Relaxed surfaces of Ta5As4 (I4/m)

Miller indices refer to the conventional cell with roughly a = 9.8 Å, c = 3.4 Å. A slab's termination, or an adsorbate's site, needn't be the most stable one. Unless it was free, the lattice is the bulk crystal's, which may come from another functional.

A (210) slab (20 As and 25 Ta atoms), relaxed in r2SCAN:
45
Lattice="3.4458 0 0 0 21.9957 0 0 0 28.2783" pbc="T T F"
Ta 0 19.675 7.641
As 1.723 21.652 7.632
As 1.723 17.73 7.973
Ta 0 0.034 9.603
As 0 14.962 9.613
Ta 1.723 12.991 9.791
Ta 1.723 19.871 9.788
Ta 0 17.534 10.023
As 0 11.027 10.122
As 1.723 0.186 11.555
Ta 1.723 15.55 11.593
As 1.723 8.265 11.815
Ta 0 13.214 11.882
Ta 0 6.293 12.026
As 1.723 18.145 11.98
Ta 1.723 10.849 12.149
Ta 0 20.156 12.05
As 1.723 4.366 12.452
As 0 15.444 13.6
Ta 0 8.908 13.777
Ta 1.723 6.599 14.139
As 0 11.486 14.077
Ta 1.723 21.716 14.118
As 0 1.711 14.201
Ta 1.723 13.477 14.16
Ta 0 4.29 14.501
As 0 19.75 14.678
As 1.723 8.831 15.826
Ta 1.723 2.348 16.129
Ta 0 15.038 16.228
Ta 0 6.905 16.252
As 1.723 17.049 16.298
Ta 0 21.979 16.397
As 1.723 4.933 16.464
As 1.723 13.011 16.723
Ta 1.723 19.643 16.685
As 0 2.17 18.156
Ta 0 17.659 18.255
Ta 1.723 0.207 18.488
Ta 1.723 15.322 18.49
Ta 0 13.163 18.675
As 0 20.231 18.666
As 1.723 17.463 20.305
As 1.723 13.541 20.646
Ta 0 15.518 20.638

A (120) slab (20 As and 25 Ta atoms), relaxed in r2SCAN:
45
Lattice="3.4458 0 0 0 21.9957 0 0 0 29.1346" pbc="T T F"
As 0 21.157 7.493
Ta 1.723 0.99 8.31
Ta 1.723 20.042 9.124
As 0 2.694 9.304
As 1.723 5.848 9.618
Ta 0 21.936 10.185
Ta 0 7.629 10.506
As 0 19.208 10.908
Ta 0 4.514 11.155
Ta 1.723 1.974 11.259
As 1.723 9.331 11.519
As 0 12.496 11.865
Ta 1.723 20.781 12.212
Ta 1.723 6.585 12.329
Ta 1.723 14.276 12.724
As 0 0.728 12.865
As 1.723 3.874 13.094
Ta 1.723 11.153 13.406
Ta 0 8.644 13.468
As 0 15.95 13.771
As 1.723 19.018 14.116
Ta 0 5.452 14.342
Ta 0 13.197 14.567
Ta 0 20.942 14.793
As 1.723 7.377 15.019
As 0 10.444 15.364
Ta 1.723 15.242 15.729
Ta 0 17.751 15.667
As 1.723 0.525 16.04
As 0 3.671 16.269
Ta 1.723 12.119 16.411
Ta 1.723 19.809 16.806
Ta 1.723 5.614 16.923
As 0 13.898 17.27
As 1.723 17.064 17.616
Ta 1.723 2.425 17.876
Ta 0 21.881 17.979
As 0 7.187 18.227
Ta 0 18.766 18.629
Ta 0 4.459 18.95
As 1.723 20.547 19.517
As 0 1.705 19.831
Ta 1.723 6.353 20.011
Ta 1.723 3.409 20.825
As 0 5.237 21.642
